Relaxed point defects in MgCd2Se2S (Cmc21)

Each is one defect in a periodic cell, named by the atoms that it adds and removes. Nearby atoms may have rearranged, and its site needn't be the most stable one. Unless it was free, the lattice is the bulk crystal's, which may come from another functional.

In in place of one Cd atom (Cd15InMg8S8Se16, charge +1), loosely relaxed in r2SCAN+rVV10:
48
Lattice="0 -7.286 6.8435 0 -7.286 -6.8435 12.6791 0 0" pbc="T T T"
S 6.329 -9.807 -4.407
S 0.064 -6.121 -4.372
Se 2.026 -9.678 -4.339
Se 10.655 -9.652 -4.319
Se 4.256 -6.012 -4.309
Se 8.363 -6.035 -4.338
Cd 4.286 -8.598 -3.53
Cd 8.377 -8.557 -3.546
In 2.062 -4.891 -3.537
Cd 10.596 -4.882 -3.536
Mg 0.008 -8.412 -3.421
Mg 6.359 -4.741 -3.421
S 6.335 -12.048 -0.993
S 0.006 -8.407 -0.989
S 6.34 -4.757 -0.993
S 12.67 -1.112 -0.982
Se 2.03 -12.202 -0.891
Se 10.65 -12.2 -0.901
Se 4.295 -8.557 -0.888
Se 8.371 -8.549 -0.902
Se 2.044 -4.906 -0.95
Se 10.644 -4.905 -0.9
Se 4.31 -1.269 -0.89
Se 8.37 -1.271 -0.913
Cd 4.304 -13.307 -0.172
Cd 8.377 -13.32 -0.152
Cd 2.03 -9.682 -0.16
Cd 10.631 -9.674 -0.145
Cd 4.343 -6.041 -0.126
Cd 8.376 -6.031 -0.125
Cd 10.626 -2.38 -0.123
Cd 2.033 -2.342 -0.14
Mg 12.675 -13.455 -0.012
Mg 6.347 -9.823 -0.013
Mg 12.652 -6.188 -0.018
Mg 6.351 -2.535 0
S 6.342 -9.819 2.425
S 0.014 -6.189 2.416
Se 2.044 -9.715 2.542
Se 10.646 -9.667 2.508
Se 4.287 -6.027 2.517
Se 8.379 -6.012 2.521
Cd 4.35 -8.538 3.31
Cd 8.38 -8.538 3.282
Cd 2.024 -4.913 3.299
Cd 10.654 -4.904 3.286
Mg 12.648 -8.401 3.429
Mg 6.338 -4.757 3.408

In in place of one Cd atom (Cd31InMg16S16Se32, atomic moments summing to 0.5 μB), relaxed in r2SCAN+rVV10:
96
Lattice="0 -14.572 0 -12.6791 -7.286 0 0 -7.286 -13.687" pbc="T T T"
S -12.67 -20.745 -11.254
S -6.327 -17.095 -11.251
S -6.343 -9.815 -11.254
Se -10.632 -24.259 -11.169
Se -8.379 -20.582 -11.173
Se -4.321 -20.599 -11.174
Se -10.649 -16.937 -11.171
Se -2.018 -16.948 -11.173
S -12.668 -13.434 -11.24
Se -8.382 -13.305 -11.176
Se -4.324 -13.308 -11.17
Se -2.033 -9.667 -11.167
Cd -8.345 -23.094 -10.381
Cd -10.644 -19.468 -10.388
Cd -2.083 -19.463 -10.384
Cd -8.373 -15.868 -10.384
Cd -4.287 -15.834 -10.392
In -10.627 -12.194 -10.387
Cd -2.044 -12.204 -10.397
Cd -4.299 -8.552 -10.39
Mg -6.343 -19.324 -10.267
Mg -0.007 -15.674 -10.262
Mg -6.323 -12.027 -10.258
Mg -0.007 -8.418 -10.264
S -6.341 -19.337 -7.832
S -12.67 -15.691 -7.835
S -0.002 -15.688 -7.833
Se -10.63 -12.187 -7.75
S -6.337 -12.045 -7.831
Se -8.368 -23.12 -7.736
Se -10.643 -19.479 -7.736
Se -2.026 -19.479 -7.741
Se -8.377 -15.842 -7.738
Se -4.308 -15.837 -7.742
Se -2.027 -12.195 -7.742
Se -4.308 -8.551 -7.741
Cd -10.642 -24.196 -6.953
Cd -8.377 -20.589 -6.955
Cd -4.3 -20.595 -6.969
Cd -2.043 -16.949 -6.965
Cd -8.34 -13.328 -6.951
Cd -4.292 -13.309 -6.97
Cd -2.039 -9.667 -6.974
Mg -6.337 -17.109 -6.853
Cd -10.644 -16.959 -6.95
Mg -12.677 -20.743 -6.845
Mg -6.334 -9.817 -6.845
Mg -0.014 -6.188 -6.85
S -12.675 -20.737 -4.41
S -6.339 -17.094 -4.421
S -12.677 -13.449 -4.424
S -6.339 -9.807 -4.415
Se -8.373 -20.586 -4.305
Se -10.647 -16.948 -4.302
Se -2.028 -16.946 -4.32
Se -8.373 -13.304 -4.315
Se -4.312 -13.304 -4.323
Se -10.645 -9.659 -4.315
Se -2.027 -9.657 -4.325
Se -4.309 -6.016 -4.322
Cd -8.37 -15.839 -3.55
Cd -4.301 -15.835 -3.557
Cd -10.645 -12.192 -3.554
Cd -2.04 -12.189 -3.563
Cd -4.298 -8.547 -3.557
Cd -2.039 -4.905 -3.552
Cd -10.645 -19.479 -3.536
Cd -8.369 -8.547 -3.548
Mg -6.334 -19.316 -3.434
Mg -0.002 -15.677 -3.427
Mg -6.337 -12.032 -3.429
Mg -0.003 -8.387 -3.428
S -6.34 -12.041 -0.997
S -12.677 -8.407 -0.991
S -0.004 -8.405 -0.991
S -6.335 -4.753 -0.998
Se -10.653 -19.487 -0.881
Se -8.362 -15.841 -0.896
Se -4.309 -15.838 -0.906
Se -10.65 -12.202 -0.905
Se -2.031 -12.196 -0.906
Se -8.367 -8.558 -0.894
Se -4.313 -8.55 -0.906
Se -2.029 -4.912 -0.902
Cd -10.638 -16.945 -0.175
Cd -8.367 -6.025 -0.181
Cd -8.375 -13.306 -0.142
Cd -4.305 -13.309 -0.142
Cd -10.641 -9.675 -0.139
Cd -2.048 -9.667 -0.14
Cd -4.3 -6.022 -0.138
Cd -2.042 -2.381 -0.136
Mg -6.331 -17.104 -0.003
Mg -0.014 -13.471 -0.022
Mg -6.333 -9.821 -0.001
Mg -0.001 -6.177 -0.004

In in place of one Cd atom (Cd15InMg8S8Se16, charge +1), relaxed in HSE06:
48
Lattice="0 -7.286 6.8435 0 -7.286 -6.8435 12.6791 0 0" pbc="T T T"
S 6.329 -9.804 -4.406
S 0.054 -6.128 -4.375
Se 2.027 -9.68 -4.34
Se 10.651 -9.652 -4.321
Se 4.269 -6.021 -4.314
Se 8.364 -6.034 -4.341
Cd 4.286 -8.601 -3.525
Cd 8.377 -8.554 -3.544
In 2.059 -4.893 -3.541
Cd 10.588 -4.877 -3.535
Mg 0.007 -8.42 -3.417
Mg 6.364 -4.738 -3.419
S 6.337 -12.051 -0.993
S 0.006 -8.411 -0.984
S 6.344 -4.758 -0.99
S 12.669 -1.114 -0.979
Se 2.033 -12.203 -0.897
Se 10.646 -12.2 -0.903
Se 4.294 -8.558 -0.886
Se 8.373 -8.551 -0.903
Se 2.044 -4.908 -0.935
Se 10.639 -4.905 -0.9
Se 4.31 -1.267 -0.889
Se 8.372 -1.271 -0.914
Cd 4.306 -13.307 -0.175
Cd 8.378 -13.323 -0.151
Cd 2.032 -9.685 -0.163
Cd 10.63 -9.677 -0.144
Cd 4.349 -6.044 -0.124
Cd 8.378 -6.034 -0.124
Cd 10.625 -2.382 -0.123
Cd 2.033 -2.341 -0.136
Mg 12.675 -13.453 -0.02
Mg 6.349 -9.824 -0.015
Mg 12.646 -6.19 -0.018
Mg 6.353 -2.534 0
S 6.346 -9.816 2.424
S 0.015 -6.186 2.417
Se 2.043 -9.696 2.536
Se 10.641 -9.665 2.505
Se 4.285 -6.029 2.515
Se 8.381 -6.009 2.52
Cd 4.357 -8.535 3.312
Cd 8.381 -8.533 3.283
Cd 2.024 -4.912 3.299
Cd 10.655 -4.901 3.286
Mg 12.64 -8.397 3.431
Mg 6.338 -4.757 3.407

In in place of one Cd atom (Cd15InMg8S8Se16, atomic moments summing to 0.6 μB), relaxed in HSE06:
48
Lattice="0 -7.286 6.8435 0 -7.286 -6.8435 12.6791 0 0" pbc="T T T"
S 6.359 -9.826 -4.422
S 12.594 -6.219 -4.444
Se 2.034 -9.654 -4.296
Se 10.623 -9.672 -4.327
Se 4.383 -6.069 -4.348
Se 8.371 -6.026 -4.329
In 2.036 -4.896 -3.583
Cd 4.329 -8.581 -3.544
Cd 8.37 -8.541 -3.547
Cd 10.615 -4.908 -3.543
Mg 12.648 -8.422 -3.427
Mg 6.367 -4.75 -3.426
S 6.347 -12.043 -0.994
S 12.665 -8.403 -0.992
S 6.342 -4.764 -0.991
S 0.001 -1.135 -0.995
Se 2.03 -12.199 -0.897
Se 10.63 -12.193 -0.907
Se 4.315 -8.554 -0.9
Se 8.373 -8.551 -0.899
Se 10.65 -4.91 -0.895
Se 4.301 -1.278 -0.9
Se 8.374 -1.271 -0.91
Se 2.044 -4.911 -0.839
Cd 4.313 -13.319 -0.156
Cd 2.034 -9.661 -0.159
Cd 8.371 -13.323 -0.131
Cd 10.636 -9.676 -0.128
Cd 4.324 -6.039 -0.109
Cd 8.381 -6.026 -0.132
Cd 2.034 -2.372 -0.099
Cd 10.638 -2.385 -0.128
Mg 12.655 -13.474 -0.037
Mg 6.345 -9.822 -0.004
Mg 12.67 -6.187 0.015
Mg 6.343 -2.536 -0.012
S 6.341 -9.813 2.434
S 12.661 -6.155 2.447
Se 10.65 -9.672 2.522
Se 2.049 -9.559 2.49
Se 4.321 -5.994 2.536
Se 8.373 -6.037 2.514
Cd 8.384 -8.554 3.285
Cd 4.333 -8.512 3.297
Cd 2.033 -4.905 3.283
Cd 10.623 -4.897 3.289
Mg 12.661 -8.377 3.416
Mg 6.364 -4.753 3.416

In in place of one Cd atom (Cd15InMg8S8Se16, charge -1), relaxed in HSE06:
48
Lattice="0 -7.286 6.8435 0 -7.286 -6.8435 12.6791 0 0" pbc="T T T"
S 12.445 -6.299 -4.657
S 6.346 -9.811 -4.409
Se 4.243 -5.928 -4.382
Se 10.633 -9.724 -4.337
Se 8.323 -6.053 -4.291
Se 2.067 -9.505 -4.167
Cd 8.398 -8.576 -3.554
Cd 4.382 -8.398 -3.567
Cd 10.623 -4.95 -3.623
Mg 12.611 -8.359 -3.454
Mg 6.286 -4.778 -3.453
In 1.762 -4.963 -3.123
Se 2.026 -12.186 -1.14
S 12.663 -8.37 -1.009
S 6.362 -4.753 -1.001
S 0.046 -1.177 -1.04
Se 10.595 -12.17 -0.898
S 6.367 -12.024 -0.948
Se 4.362 -8.531 -0.913
Se 8.396 -8.539 -0.898
Se 10.693 -4.911 -0.949
Se 4.324 -1.254 -0.879
Se 8.402 -1.271 -0.889
Cd 2.055 -9.7 -0.257
Mg 0.015 -13.458 -0.191
Cd 4.239 -13.254 -0.18
Cd 8.425 -5.999 -0.169
Cd 8.371 -13.326 -0.083
Cd 10.665 -9.655 -0.116
Cd 10.687 -2.39 -0.137
Mg 6.364 -9.802 0.018
Cd 4.454 -6.085 0.032
Se 2.129 -4.879 0.016
Mg 6.35 -2.53 -0.004
Cd 2.072 -2.257 0.033
Mg 12.652 -6.205 0.094
Se 2.071 -9.663 2.381
S 6.368 -9.823 2.452
Se 10.637 -9.692 2.529
S 12.547 -6.247 2.523
Se 8.346 -6.039 2.486
Se 4.441 -6.09 2.676
Cd 2.055 -4.891 2.89
Cd 4.277 -8.622 3.31
Cd 8.388 -8.546 3.304
Cd 10.571 -4.936 3.324
Mg 0.061 -8.485 3.369
Mg 6.39 -4.727 3.473

One interstitial Ag atom (AgCd16Mg8S8Se16), relaxed in r2SCAN+rVV10 with the lattice free:
49
Lattice="0.0243 -7.3085 6.8822 0.0274 -14.6117 0.0056 12.7492 -0.0239 0.0196" pbc="T T T"
Mg 6.396 -2.548 0.028
Mg 0.156 -6.265 0.052
S 0.1 -13.536 2.437
S 6.372 -9.848 2.425
S 6.447 -17.168 2.474
Se 2.117 -17.036 2.529
Se 4.37 -13.407 2.516
Se 2.092 -9.728 2.539
Se 10.774 -9.717 2.518
S 0.076 -6.209 2.487
Se 10.758 -17.036 2.6
Se 8.501 -13.311 2.608
Se 4.379 -6.059 2.555
Se 8.479 -6.079 2.565
Cd 4.383 -15.929 3.32
Cd 8.478 -15.87 3.314
Cd 2.131 -12.254 3.314
Cd 10.885 -12.264 3.317
Cd 4.348 -8.589 3.313
Cd 8.451 -8.61 3.298
Cd 10.768 -4.971 3.334
Cd 2.115 -4.937 3.338
Mg 0.087 -15.768 3.443
Mg 6.348 -12.093 3.418
Mg 0.062 -8.452 3.449
Mg 6.428 -4.797 3.449
Ag 8.737 -11.067 4.819
S 6.452 -19.404 5.9
S 0.123 -15.767 5.886
S 6.441 -12.119 5.912
S 0.07 -8.462 5.898
Se 2.144 -19.571 5.991
Se 10.798 -19.57 5.996
Se 4.39 -15.899 5.967
Se 8.512 -15.934 5.978
Se 2.137 -12.241 5.967
Se 4.393 -8.607 5.97
Se 8.499 -8.565 6.042
Se 10.875 -12.313 6.07
Cd 4.42 -20.688 6.741
Cd 10.809 -17.031 6.74
Cd 8.504 -20.601 6.826
Cd 2.145 -17.049 6.766
Cd 4.37 -13.39 6.788
Cd 8.517 -13.441 6.805
Cd 2.123 -9.715 6.755
Cd 10.805 -9.724 6.841
Mg 0.089 -20.826 6.864
Mg 6.429 -17.161 6.862

One interstitial Zn atom (Cd24Mg12S12Se24Zn), relaxed in r2SCAN+rVV10 with the lattice free:
73
Lattice="-12.7121 0 0 0 -0.0199 13.7494 19.0681 10.9093 20.6083" pbc="T T T"
S 0 1.151 2.471
Se -8.41 1.253 2.516
Se -4.302 1.253 2.516
S -6.356 2.518 5.86
Se -2.031 2.343 5.973
Se 2.031 2.343 5.973
Cd -8.395 1.258 6.732
Cd -4.317 1.258 6.732
Mg 0 1.061 6.88
S 0 1.07 9.333
S 6.356 4.769 9.316
Se -8.396 1.281 9.385
Se -4.315 1.281 9.385
Se -2.019 4.872 9.456
Se 2.019 4.872 9.456
Cd -2.03 2.334 10.199
Cd 2.03 2.334 10.199
Mg -6.356 2.531 10.29
S -6.356 2.479 12.73
Se 4.312 6.011 12.812
Se 8.4 6.011 12.812
S 0 6.15 12.784
Se -2.05 2.371 12.85
Se 2.051 2.371 12.85
Cd -8.398 1.243 13.616
Cd -4.313 1.243 13.616
Cd -2.056 4.9 13.623
Cd 2.056 4.9 13.623
Mg 6.356 4.724 13.683
Mg 0 1.158 13.784
S 6.356 4.677 16.115
S 12.712 8.386 16.184
Se -2.061 4.898 16.282
Se 2.061 4.898 16.282
Cd 4.342 6.04 16.98
Cd 8.37 6.04 16.98
Cd -2.055 2.375 17.072
Cd 2.055 2.375 17.072
Mg -6.356 2.481 17.156
Mg 0 6.149 17.175
Zn 6.356 7.239 18.492
S 0 6.125 19.625
Se 10.676 9.648 19.675
Se 14.749 9.648 19.675
S 6.356 9.837 19.666
Se 4.233 5.949 19.757
Se 8.48 5.949 19.757
Cd 4.275 8.536 20.506
Cd 8.437 8.536 20.506
Mg 6.356 4.712 20.628
Cd -1.971 4.823 20.567
Cd 1.971 4.823 20.567
Mg 12.712 8.368 20.587
S 12.712 8.36 23.035
Se 4.308 8.52 23.145
Se 8.405 8.52 23.145
Cd 4.298 5.985 23.909
Cd 8.414 5.985 23.909
Cd 10.686 9.64 23.892
Cd 14.739 9.64 23.892
Mg 6.356 9.806 24.015
Mg 0 6.152 24.09
Se 10.7 9.65 26.538
Se 14.724 9.65 26.538
S 6.356 9.763 26.456
Cd 4.287 8.535 27.279
Cd 8.426 8.535 27.279
Mg 12.712 8.374 27.488
Se 4.246 8.566 29.919
Se 8.466 8.566 29.919
Cd 10.695 9.667 30.763
Cd 14.73 9.667 30.763
Mg 6.356 9.715 30.897

One interstitial Co atom (Cd24CoMg12S12Se24, net moment 1.2 μB), relaxed in r2SCAN+rVV10 with the lattice free:
73
Lattice="-12.6723 -0.0111 -0.0208 0.0225 -0.0072 13.7464 -18.965 10.9137 20.5827" pbc="T T T"
S -12.688 1.141 2.467
Se -8.39 1.228 2.5
Se -4.305 1.243 2.493
Se -14.742 2.403 5.934
Se -10.597 2.424 5.946
S -6.339 2.498 5.851
Cd -8.37 1.238 6.727
Cd -4.303 1.243 6.73
Mg -12.662 1.202 6.779
S -12.689 0.923 9.236
S -19.008 4.715 9.265
Se -8.375 1.225 9.375
Se -4.308 1.24 9.377
Se -14.702 4.836 9.367
Se -10.672 4.839 9.364
Cd -14.685 2.294 10.106
Cd -10.677 2.294 10.104
Mg -6.348 2.501 10.29
S -6.339 2.491 12.735
S -12.685 6.131 12.717
Se -14.701 2.338 12.77
Se -10.651 2.323 12.772
Se -21.079 5.909 12.761
Se -16.978 5.981 12.807
Cd -8.383 1.233 13.59
Cd -4.293 1.237 13.585
Cd -10.675 4.833 13.581
Cd -14.716 4.856 13.571
Mg -19.015 4.714 13.703
Mg -12.677 1.143 13.785
S -18.985 4.712 16.146
S -25.306 8.376 16.144
Se -14.706 4.904 16.225
Se -10.605 4.898 16.234
Se -20.912 8.56 16.321
Se -17.044 8.567 16.256
Cd -14.725 2.386 17.035
Cd -10.605 2.377 17.048
Cd -21.002 5.996 16.994
Cd -16.977 6.02 17
Mg -12.654 6.149 17.141
Mg -6.327 2.487 17.151
S -12.665 6.153 19.588
Se -27.365 9.635 19.629
Se -23.286 9.632 19.646
Se -21.017 6.003 19.656
Se -16.969 6.006 19.658
S -18.973 9.787 19.827
Cd -14.708 4.916 20.462
Cd -10.615 4.934 20.463
Mg -25.333 8.377 20.546
Cd -21.065 8.498 20.501
Cd -16.891 8.492 20.524
Mg -18.993 4.714 20.564
S -25.342 8.354 22.995
Se -21.043 8.478 23.153
Se -16.929 8.479 23.16
Cd -23.317 9.633 23.847
Cd -21.051 5.923 23.858
Cd -16.946 5.941 23.902
Cd -27.355 9.628 23.903
Mg -18.984 9.787 23.946
Mg -12.663 6.134 24.016
S -18.9 9.919 26.378
Se -23.363 9.645 26.499
Se -27.365 9.621 26.554
Cd -21.147 8.433 27.156
Cd -16.956 8.499 27.297
Mg -25.344 8.335 27.448
Co -19.283 9.506 28.529
Cd -27.358 9.607 30.713
Cd -23.23 9.636 30.728
Mg -18.944 9.787 31.199

One interstitial F atom (Cd24FMg12S12Se24), relaxed in r2SCAN+rVV10 with the lattice free:
73
Lattice="-12.6229 -0.0031 -0.0162 0.0175 -0.0049 13.7524 -18.9054 10.9193 20.6003" pbc="T T T"
Se -8.348 1.054 2.388
S -12.575 1.161 2.503
Se -4.465 1.362 2.639
Se -14.63 2.351 5.945
Se -10.629 2.324 6.005
S -6.209 2.459 5.998
Cd -8.319 1.292 6.735
Cd -4.209 1.195 6.818
Mg -12.644 1.062 6.911
S -18.943 4.743 9.317
S -12.646 1.074 9.355
Se -8.336 1.23 9.399
Se -14.636 4.849 9.385
Se -10.575 4.869 9.376
Se -4.251 1.205 9.46
Cd -10.598 2.348 10.158
Cd -14.65 2.352 10.259
Mg -6.301 2.5 10.294
S -6.304 2.503 12.735
S -12.629 6.151 12.735
Se -10.597 2.366 12.806
Se -20.95 6.006 12.783
Se -16.862 6.018 12.798
Se -14.66 2.347 12.906
Cd -8.339 1.208 13.524
Cd -14.636 4.882 13.644
Cd -10.584 4.892 13.571
Mg -18.905 4.746 13.674
Mg -12.595 1.108 13.815
Cd -4.32 1.273 13.758
S -18.827 4.8 16.082
Se -10.648 4.908 16.197
S -25.217 8.386 16.176
Se -14.63 4.861 16.287
Se -20.947 8.415 16.322
Se -16.894 8.537 16.264
Cd -14.689 2.312 17.034
Cd -10.382 2.433 17.106
Cd -20.949 5.799 17.108
Cd -16.866 6.018 17.054
Mg -12.621 6.162 17.191
Mg -6.709 2.715 17.338
F -8.319 3.555 17.919
S -12.578 6.125 19.637
S -18.906 9.816 19.649
Se -16.886 5.989 19.707
Se -27.253 9.59 19.656
Se -23.212 9.693 19.736
Se -20.923 6.097 19.765
Cd -14.623 4.862 20.48
Cd -10.515 4.854 20.461
Cd -16.894 8.511 20.488
Cd -20.952 8.597 20.54
Mg -18.933 4.713 20.62
Mg -25.213 8.356 20.612
S -25.193 8.351 23.058
Se -16.929 8.489 23.139
Se -20.968 8.598 23.184
Cd -20.952 6.047 23.887
Cd -16.875 5.971 23.908
Cd -27.268 9.535 23.917
Cd -23.238 9.748 23.934
Mg -12.588 6.122 24.046
Mg -18.906 9.843 24.08
S -18.917 9.759 26.529
Se -23.164 9.614 26.59
Se -27.238 9.661 26.564
Cd -20.929 8.483 27.433
Cd -16.861 8.525 27.367
Mg -25.215 8.371 27.481
Cd -27.238 9.632 30.766
Cd -23.149 9.6 30.835
Mg -18.931 9.758 30.952

One interstitial B atom (BCd24Mg12S12Se24, net moment 1 μB), relaxed in r2SCAN+rVV10 with the lattice free:
73
Lattice="-12.6474 0.0085 0.0032 -0.0035 0.0457 13.7344 18.9689 10.9446 -20.5701" pbc="T T T"
Cd 10.659 9.771 -17.261
Cd 14.743 9.772 -17.293
Mg 6.315 9.475 -17.117
S 6.325 9.886 -14.723
Se 10.644 9.743 -14.607
Se 14.698 9.747 -14.633
Cd 4.284 8.572 -13.883
Cd 8.381 8.599 -13.879
Mg 12.679 8.468 -13.694
S 12.685 8.511 -11.243
Se 4.268 8.568 -11.235
Se 8.397 8.625 -11.235
Cd 4.314 6.06 -10.399
Cd 8.306 6.127 -10.392
Cd 10.637 9.74 -10.374
Mg 6.315 9.823 -10.413
Mg 0.031 6.277 -10.276
Cd 14.726 9.743 -10.347
S 6.328 9.748 -7.991
S 0.029 6.265 -7.822
Se 4.309 6.059 -7.747
Se 8.356 6.08 -7.743
Se 10.632 9.765 -7.72
Se 14.731 9.787 -7.694
Cd 2.042 4.965 -6.954
Cd 8.371 8.614 -6.982
Cd -2.011 5.024 -6.944
Cd 4.309 8.574 -6.941
Mg 6.335 4.772 -6.84
Mg 12.682 8.494 -6.828
S 6.345 4.75 -4.387
S 12.682 8.526 -4.38
Se 1.969 4.893 -4.304
Se -1.99 4.992 -4.301
Se 4.211 8.389 -4.286
Se 8.445 8.558 -4.326
Cd -2.039 2.447 -3.625
Cd 2.042 2.367 -3.563
Cd 4.253 5.883 -3.494
Cd 8.372 6.032 -3.539
Mg -6.291 2.534 -3.369
Mg 0.026 6.295 -3.385
Se -2.035 2.504 -0.965
Se 2.072 2.438 -0.893
S -6.289 2.556 -0.921
Se 4.296 6.064 -0.855
Se 8.342 6.108 -0.891
S 0.028 6.28 -0.939
Mg -0.002 1.065 -0.453
Cd -8.332 1.293 -0.055
Cd -2.022 5.016 -0.119
Cd 2.022 4.965 -0.052
Cd -4.219 1.325 -0.035
Mg 6.337 4.797 0.039
S -0.607 0.315 1.83
S 6.333 4.824 2.484
Se -2.062 5.161 2.528
Se -8.417 1.358 2.587
Se -4.216 1.383 2.609
Se 2.047 5.014 2.585
B -0.065 1.668 2.767
Cd 1.918 2.476 3.416
Mg -6.326 2.575 3.447
Cd -2.004 2.713 3.473
S -6.312 2.597 5.9
Se -2.046 2.514 6.107
Se 2.083 2.473 6.072
Cd -8.318 1.314 6.786
Cd -4.301 1.31 6.763
Mg 0.019 1.189 6.86
S -0.012 1.161 9.321
Se -8.33 1.324 9.439
Se -4.288 1.309 9.415

One interstitial N atom (Cd24Mg12NS12Se24, net moment 1 μB), relaxed in r2SCAN+rVV10 with the lattice free:
73
Lattice="-12.6837 -0.0009 -0.0006 0.0006 -0.0864 13.7228 19.0273 10.828 20.516" pbc="T T T"
S 0.016 1.149 2.457
Se -8.376 1.287 2.52
Se -4.273 1.289 2.521
Se -2.062 2.236 5.934
Se 2.097 2.233 5.935
S -6.325 2.507 5.862
Cd -8.31 1.162 6.713
Cd -4.338 1.164 6.714
Mg 0.016 1.054 6.864
S 0.016 1.083 9.31
S 6.358 4.743 9.261
Se -8.361 1.238 9.362
Se -4.289 1.237 9.363
Se -2.06 4.862 9.472
Se 2.092 4.861 9.471
Cd -2.029 2.312 10.194
Cd 2.061 2.31 10.194
Mg -6.324 2.509 10.264
S -6.326 2.484 12.712
S 0.017 6.107 12.654
Se -2.009 2.33 12.833
Se 2.043 2.326 12.834
Se 4.329 5.976 12.805
Se 8.385 5.977 12.806
Cd -8.36 1.237 13.596
Cd -4.289 1.244 13.598
Cd -2.017 4.872 13.554
Cd 2.049 4.869 13.553
Mg 0.016 1.039 13.736
Mg 6.357 4.707 13.718
S 6.358 4.697 16.163
Se -1.989 4.886 16.202
Se 2.022 4.882 16.201
Se 4.315 8.491 16.195
Se 8.4 8.493 16.195
Cd -2.007 2.376 17.009
Cd 2.043 2.373 17.009
Cd 4.294 5.958 16.963
Cd 8.421 5.959 16.964
Mg -6.324 2.451 17.136
Mg 0.019 6.275 17.091
N 0.021 6.777 19.084
S 0.019 5.153 19.457
S 6.359 9.716 19.537
Se 4.298 5.926 19.632
Se 8.418 5.927 19.633
Se 10.632 9.638 19.597
Se 14.773 9.645 19.598
Mg 12.705 8.341 20.37
Cd 4.312 8.465 20.393
Cd 8.406 8.467 20.394
Mg 6.358 4.678 20.533
Cd -2.226 4.593 20.608
Cd 2.261 4.59 20.608
S 12.701 8.275 22.847
Se 4.332 8.445 23.041
Se 8.385 8.446 23.043
Cd 10.678 9.566 23.735
Cd 14.724 9.566 23.735
Cd 4.362 5.945 23.888
Cd 8.355 5.946 23.888
Mg 0.017 6.083 23.932
Mg 6.358 9.739 23.951
Se 10.661 9.498 26.393
Se 14.742 9.501 26.393
S 6.359 9.652 26.397
Mg 12.702 8.269 27.302
Cd 4.309 8.424 27.267
Cd 8.409 8.425 27.268
S 12.7 8.371 29.717
Cd 10.666 9.545 30.674
Cd 14.733 9.543 30.675
Mg 6.358 9.67 30.812
